Relaxed structures: amorphous C at 3.114 g/cm³

A learned potential made each cell by melting and quenching, and DFT then relaxed it at 0 K.

A cell of the glass, at a fixed density (C100), relaxed in r2SCAN+rVV10:
100
Lattice="8.6199 0 0 0 8.6199 0 0 0 8.6199" pbc="T T T"
C 1.13 6.655 0.032
C 2.091 3.795 0.091
C 5.633 6.863 0.198
C 5.588 1.89 0.347
C 8.264 4.791 0.49
C 3.231 4.4 0.576
C 8.559 2.39 0.833
C 5.827 4.294 0.817
C 0.82 3.621 0.872
C 5.548 0.555 0.957
C 8.32 8.577 0.988
C 1.912 0.79 1.22
C 0.735 7.335 1.347
C 5.97 2.937 1.415
C 3.402 7.762 1.372
C 0.541 1.159 1.487
C 4.216 0.421 1.702
C 5.532 6.65 1.709
C 6.951 0.204 1.782
C 3.139 1.395 1.829
C 7.461 2.746 1.815
C 3.284 5.093 1.891
C 7.862 5.265 1.913
C 2.002 8.094 1.894
C 6.227 5.333 2.007
C 3.999 6.558 2.08
C 1.041 3.736 2.371
C 0.257 6.312 2.363
C 7.386 1.486 2.62
C 6.196 7.748 2.571
C 8.17 3.975 2.665
C 5.362 2.619 2.835
C 2.105 4.767 2.79
C 0.255 1.29 2.949
C 2.874 2.17 2.899
C 1.44 2.56 3.219
C 3.539 4.382 3.265
C 1.359 5.9 3.304
C 6.322 1.847 3.495
C 4.035 2.946 3.508
C 5.817 5.1 3.466
C 1.867 8.226 3.473
C 0.468 0.032 3.679
C 3.808 6.704 3.695
C 2.302 6.875 3.888
C 5.928 7.903 3.909
C 7.902 4.094 4.093
C 4.419 5.359 4.075
C 2.522 0.589 4.414
C 6.718 4.79 4.43
C 4.563 7.773 4.527
C 8.291 8.05 4.582
C 3.811 0.406 4.74
C 1.368 2.865 4.733
C 6.49 1.388 4.767
C 1.438 6.17 4.849
C 6.884 8.491 4.912
C 4.354 2.772 5.038
C 0.088 3.548 5.025
C 1.607 1.485 5.235
C 0.241 6.923 5.263
C 5.621 2.152 5.58
C 4.677 5.112 5.628
C 4.288 1.434 5.655
C 6.272 5.055 5.814
C 3.959 3.81 6.032
C 2.409 3.832 6.073
C 1.84 5.27 6.103
C 8.273 6.25 6.25
C 4.812 7.563 6.191
C 6.383 7.858 6.246
C 0.923 1.258 6.366
C 8.414 3.767 6.457
C 4.259 6.201 6.597
C 6.876 6.41 6.554
C 6.933 4.007 6.822
C 0.48 5.153 6.816
C 2.758 6.189 6.84
C 6.03 2.836 6.851
C 3.982 1.177 7.035
C 0.435 2.511 7.095
C 0.942 0.252 7.423
C 1.975 3.008 7.412
C 4.661 3.406 7.383
C 6.728 0.167 7.493
C 4.315 8.412 7.463
C 2.853 1.773 7.79
C 6.597 1.798 7.784
C 4.92 5.854 7.928
C 6.431 5.983 7.93
C 2.284 6.958 7.851
C 8.219 0.326 8.126
C 8.1 1.906 8.133
C 4.288 2.159 8.087
C 0.451 5.595 8.246
C 2.161 0.579 8.372
C 6.927 4.623 8.35
C 3.15 7.995 8.39
C 5.584 8.288 8.371
C 4.582 4.503 8.504

A cell of the glass, at a fixed density (C100), relaxed in r2SCAN+rVV10:
100
Lattice="8.6199 0 0 0 8.6199 0 0 0 8.6199" pbc="T T T"
C 1.372 0.069 0.022
C 3.913 6.52 0.401
C 1.895 2.763 0.504
C 4.059 4.909 0.689
C 6.447 6.911 0.801
C 5.044 7.649 0.836
C 5.524 4.69 0.881
C 1.542 5.794 0.945
C 0.005 6.085 0.864
C 7.971 3.74 1.009
C 7.889 7.438 0.997
C 2.225 8.216 1.104
C 4.516 2.409 1.225
C 2.656 6.804 1.237
C 0.823 3.358 1.449
C 6.613 1.322 1.513
C 3.086 2.74 1.618
C 5.585 3.44 1.736
C 7.799 5.128 1.733
C 6.329 5.687 1.708
C 3.059 0.392 1.798
C 6.984 2.806 1.792
C 1.682 4.633 1.912
C 3.148 4.221 1.97
C 4.466 8.495 2.026
C 5.169 1.266 2.051
C 7.389 0.483 2.542
C 7.886 7.844 2.457
C 2.723 1.621 2.618
C 0.515 2.532 2.661
C 2.917 6.817 2.71
C 1.341 1.589 3.117
C 7.755 2.733 3.205
C 5.147 3.583 3.237
C 1.183 5.128 3.244
C 8.292 5.255 3.161
C 5.825 5.798 3.166
C 3.816 4.122 3.29
C 4.061 7.646 3.275
C 5.039 1.827 3.482
C 1.963 6.394 3.529
C 7.986 6.759 3.532
C 7.382 1.333 3.833
C 4.989 6.62 3.856
C 3.661 1.454 3.962
C 7.59 4.081 4.02
C 6.137 4.543 4.045
C 1.007 0.687 4.196
C 6.005 1.273 4.349
C 1.641 4.307 4.384
C 3.513 8.591 4.364
C 3.092 4.228 4.553
C 8.391 0.662 4.727
C 1.893 6.949 4.846
C 7.949 6.862 4.884
C 2.009 8.458 4.871
C 4.819 6.163 5.307
C 5.672 0.382 5.357
C 3.503 1.974 5.35
C 0.979 3.971 5.502
C 6.008 5.197 5.507
C 8.147 4.179 5.561
C 3.561 5.311 5.585
C 3.218 3.258 5.727
C 7.964 8.166 5.709
C 4.29 8.539 5.691
C 7.55 5.687 5.785
C 2.37 6.18 5.848
C 6.557 8.308 6.098
C 2.006 0.381 6.308
C 3.44 0.919 6.409
C 1.842 3.222 6.527
C 4.554 7.213 6.478
C 4.096 4.323 6.684
C 5.598 4.338 6.708
C 1.308 1.762 6.928
C 6.252 3.018 6.895
C 7.709 3.25 6.866
C 8.619 7.679 7.065
C 8.423 1.936 7.215
C 7.9 6.329 7.185
C 2.248 6.52 7.245
C 5.804 7.597 7.183
C 1.519 7.881 7.284
C 3.642 6.727 7.585
C 5.712 2.253 7.833
C 3.565 1.28 7.862
C 6.528 6.445 7.934
C 7.768 1.041 8.029
C 2.154 3.868 7.96
C 3.657 3.976 8.065
C 6.225 4.917 8.053
C 1.551 5.318 8.103
C 0.01 5.43 8.081
C 7.716 4.23 8.156
C 1.961 1.463 8.288
C 4.358 2.468 8.327
C 5.321 8.586 8.301
C 8.448 8.435 8.481
C 6.38 1.12 8.554

A cell of the glass, at a fixed density (C100), relaxed in r2SCAN+rVV10:
100
Lattice="8.6199 0 0 0 8.6199 0 0 0 8.6199" pbc="T T T"
C 5.852 5.565 0.072
C 3.815 7.03 0.129
C 1.52 8.25 0.257
C 6.411 0.556 0.598
C 6.475 7.692 0.682
C 0.726 5.92 0.847
C 7.912 1.076 0.914
C 0.07 3.726 1.127
C 8.157 5.196 1.051
C 6.149 2.796 1.173
C 4.089 1.158 1.298
C 2.069 5.651 1.298
C 3.735 3.713 1.424
C 7.648 2.595 1.484
C 5.579 1.339 1.585
C 5.671 5.279 1.625
C 1.825 2.105 1.694
C 3.799 7.199 1.661
C 1.962 8.311 1.707
C 3.355 2.326 1.873
C 5.248 3.88 1.962
C 3.455 8.607 2.025
C 6.32 7.177 2.119
C 1.199 3.45 2.163
C 2.452 4.452 2.159
C 2.321 6.872 2.207
C 7.039 5.758 2.285
C 4.955 6.495 2.273
C 8.419 0.737 2.48
C 1.291 0.788 2.504
C 7.948 2.162 2.991
C 5.772 0.942 3.164
C 6.406 8.11 3.329
C 7.848 8.31 3.432
C 3.887 2.518 3.5
C 0.406 3.199 3.495
C 5.046 3.637 3.534
C 3.371 0.132 3.559
C 7.379 5.461 3.64
C 2.877 4.607 3.742
C 6.739 1.901 3.762
C 4.65 6.443 3.758
C 4.398 1.136 3.938
C 2.127 6.811 3.862
C 1.862 0.534 3.981
C 4.344 4.943 4.136
C 2.845 3.243 4.22
C 8.254 4.39 4.172
C 3.463 7.359 4.201
C 5.749 7.193 4.515
C 8.471 7.755 4.477
C 6.16 2.885 4.63
C 2.056 5.528 4.626
C 1.275 7.869 4.596
C 1.577 2.859 4.715
C 6.793 6.152 4.922
C 1.613 1.487 5.187
C 7.277 3.71 5.179
C 0.706 4.987 5.173
C 4.57 0.988 5.43
C 7.82 6.963 5.635
C 4.222 4.932 5.656
C 3.593 7.355 5.737
C 5.024 7.985 5.759
C 0.189 1.451 5.903
C 5.514 2.062 5.853
C 1.025 3.7 5.867
C 6.628 4.892 5.949
C 3.047 5.792 5.942
C 8.31 2.914 6.133
C 2.888 1.147 6.202
C 0.073 5.872 6.256
C 1.328 7.892 6.308
C 5.265 4.715 6.48
C 2.719 8.3 6.597
C 0.101 0.314 6.878
C 7.413 7.85 6.944
C 7.688 5.001 7.093
C 1.092 6.567 7.085
C 5.793 8.039 7.096
C 5.796 2.036 7.2
C 1.769 4.059 7.208
C 2.24 5.578 7.239
C 7.931 3.5 7.477
C 2.899 1.906 7.638
C 3.003 3.376 7.582
C 5.489 0.753 7.882
C 5.26 4.407 7.941
C 6.245 3.129 8.135
C 2.999 8.22 8.127
C 0.605 3.357 8.34
C 7.678 7.155 8.337
C 3.862 0.901 8.408
C 7.334 5.668 8.398
C 5.366 7.027 8.365
C 0.542 0.777 8.457
C 3.791 4.22 8.532
C 0.611 7.025 8.533
C 1.401 1.999 8.605
C 3.044 5.654 8.561

A cell of the glass, at a fixed density (C100), relaxed in r2SCAN+rVV10:
100
Lattice="8.6199 0 0 0 8.6199 0 0 0 8.6199" pbc="T T T"
C 8.354 6.682 0.086
C 1.273 6.928 0.059
C 3.557 8.576 0.255
C 2.199 2.129 0.385
C 6.147 2.642 0.374
C 3.619 2.949 0.375
C 4.824 0.713 0.511
C 8.442 1.921 0.519
C 6.064 5.381 0.638
C 0.868 4.264 0.738
C 3.512 4.518 0.683
C 3.638 7.093 0.704
C 2.337 0.628 0.765
C 4.784 2.157 1.02
C 0.989 2.714 1.115
C 7.2 2.076 1.191
C 7.494 5.857 1.197
C 2.184 6.561 1.168
C 5.915 8.526 1.224
C 2.181 4.954 1.374
C 8.349 4.679 1.6
C 4.841 5.223 1.566
C 6.915 0.886 1.98
C 4.42 6.698 1.985
C 2.6 0.277 2.221
C 5.672 7.53 2.293
C 7.027 6.684 2.416
C 8.176 0.287 2.546
C 2.094 7.27 2.472
C 4.788 2.005 2.581
C 0.725 2.696 2.652
C 8.249 3.897 2.722
C 5.489 4.57 2.733
C 2.316 4.523 2.772
C 3.616 0.911 2.934
C 8.192 7.589 2.866
C 0.502 1.235 3.134
C 3.307 6.721 3.148
C 6.052 1.129 3.172
C 5.295 3.341 3.244
C 1.883 3.33 3.327
C 6.541 5.583 3.374
C 3.111 5.324 3.516
C 0.815 7.022 3.524
C 5.555 8.402 3.627
C 7.709 4.748 3.921
C 4.128 0.168 4.151
C 1.252 0.794 4.202
C 0.334 5.67 4.312
C 6.715 1.788 4.361
C 3.208 7.604 4.424
C 2.223 3.016 4.629
C 5.94 3.027 4.557
C 3.762 4.839 4.608
C 5.967 6.332 4.598
C 1.556 7.996 4.553
C 6.364 7.741 4.688
C 1.783 1.746 5.138
C 6.846 4.147 5.162
C 4.653 5.786 5.233
C 3.206 3.795 5.318
C 4.452 0.982 5.385
C 7.386 1.214 5.394
C 7.403 8.329 5.407
C 4.892 2.303 5.483
C 0.924 5.358 5.491
C 6.079 5.441 5.73
C 3.482 6.75 5.669
C 1.267 7.67 6.013
C 1.923 6.295 6.179
C 8.387 7.534 6.169
C 7.647 3.651 6.391
C 1.84 1.383 6.452
C 0.464 4.294 6.454
C 4.562 0.198 6.669
C 7.517 2.106 6.708
C 3.111 3.926 6.824
C 4.014 7.409 6.84
C 5.032 2.553 6.898
C 1.9 0.042 6.991
C 1.654 3.631 7.114
C 6.651 5.859 7.068
C 7.869 6.751 7.24
C 3.307 8.519 7.394
C 1.492 2.258 7.535
C 3.964 2.992 7.546
C 6.967 4.425 7.464
C 6.18 1.909 7.573
C 0.007 1.8 7.684
C 1.902 5.882 7.656
C 5.566 0.524 7.777
C 1.019 4.67 7.877
C 3.341 5.241 7.872
C 4.274 6.453 7.977
C 5.749 6.414 8.186
C 7.7 7.951 8.362
C 1.341 8.485 8.444
C 0.011 0.503 8.453
C 6.272 7.933 8.494
C 6.362 4.082 8.583

A cell of the glass, at a fixed density (C100), relaxed in r2SCAN+rVV10:
100
Lattice="8.6199 0 0 0 8.6199 0 0 0 8.6199" pbc="T T T"
C 8.003 1.276 0.011
C 8.483 7.27 0.063
C 3.432 3.301 0.252
C 6.505 4.428 0.33
C 4.624 6.801 0.255
C 3.715 0.38 0.395
C 0.788 1.437 0.545
C 5.841 7.728 0.498
C 6.873 1.671 0.647
C 1.465 4.711 0.558
C 3.229 7.525 0.566
C 7.824 4.148 0.721
C 4.525 2.535 0.989
C 4.483 5.522 1.055
C 2.305 3.569 1.288
C 3.82 1.33 1.525
C 0.698 5.622 1.538
C 0.058 7.251 1.461
C 1.305 2.258 1.592
C 5.739 4.771 1.574
C 5.974 7.747 1.94
C 8.225 4.672 2.044
C 2.731 7.156 1.997
C 6.795 1.574 2.099
C 5.165 3.411 2.208
C 1.248 6.764 2.221
C 3.587 5.818 2.257
C 7.435 7.719 2.422
C 2.922 4.409 2.601
C 3.366 1.121 2.759
C 6.165 2.518 2.84
C 7.04 5.267 2.765
C 7.449 0.517 2.872
C 0.738 2.347 2.985
C 0.322 3.81 3.04
C 4.859 7.803 3.035
C 3.33 8.229 3.054
C 4.547 6.376 3.247
C 4.045 3.648 3.32
C 7.686 6.644 3.432
C 1.733 4.269 3.504
C 0.668 6.619 3.628
C 8.416 1.205 3.731
C 3.34 2.307 3.789
C 1.908 2.819 4.019
C 5.568 8.389 4.238
C 6.225 2.41 4.313
C 7.023 4.826 4.311
C 1.238 7.831 4.274
C 8.443 4.274 4.399
C 1.084 5.282 4.417
C 0.75 0.417 4.47
C 2.724 7.916 4.53
C 4.514 6.04 4.638
C 7.607 1.903 4.801
C 4.595 4.486 4.814
C 7.059 6.336 4.804
C 5.292 1.196 4.858
C 6.032 3.862 5.005
C 3.873 1.723 5.081
C 5.668 7.042 5.098
C 8.495 3.043 5.269
C 1.349 2.601 5.406
C 3.059 6.671 5.377
C 2.935 0.561 5.456
C 1.477 1.091 5.584
C 1.762 5.741 5.672
C 7.273 1.058 6.074
C 7.841 6.592 6.07
C 5.828 1.126 6.245
C 3.925 4.234 6.182
C 4.08 2.737 6.464
C 0.593 6.48 6.451
C 7.968 3.385 6.56
C 6.473 3.585 6.591
C 2.415 4.659 6.591
C 5.592 7.3 6.575
C 3.515 0.071 6.741
C 1.77 3.305 6.731
C 3.291 7.161 6.841
C 5.072 0.07 6.949
C 0.853 0.861 6.901
C 5.516 2.38 7.007
C 6.945 7.067 7.013
C 8.117 1.045 7.15
C 4.66 4.978 7.344
C 4.581 6.505 7.344
C 0.414 3.55 7.351
C 3.04 2.527 7.534
C 6.027 4.511 7.666
C 0.887 6.987 7.718
C 2.962 0.995 7.864
C 1.547 0.995 8.048
C 2.362 6.821 8.016
C 2.462 5.281 8.127
C 7.138 7.334 8.329
C 5.128 0.356 8.445
C 5.564 1.865 8.57
C 0.309 4.059 8.595
C 3.797 4.72 8.551
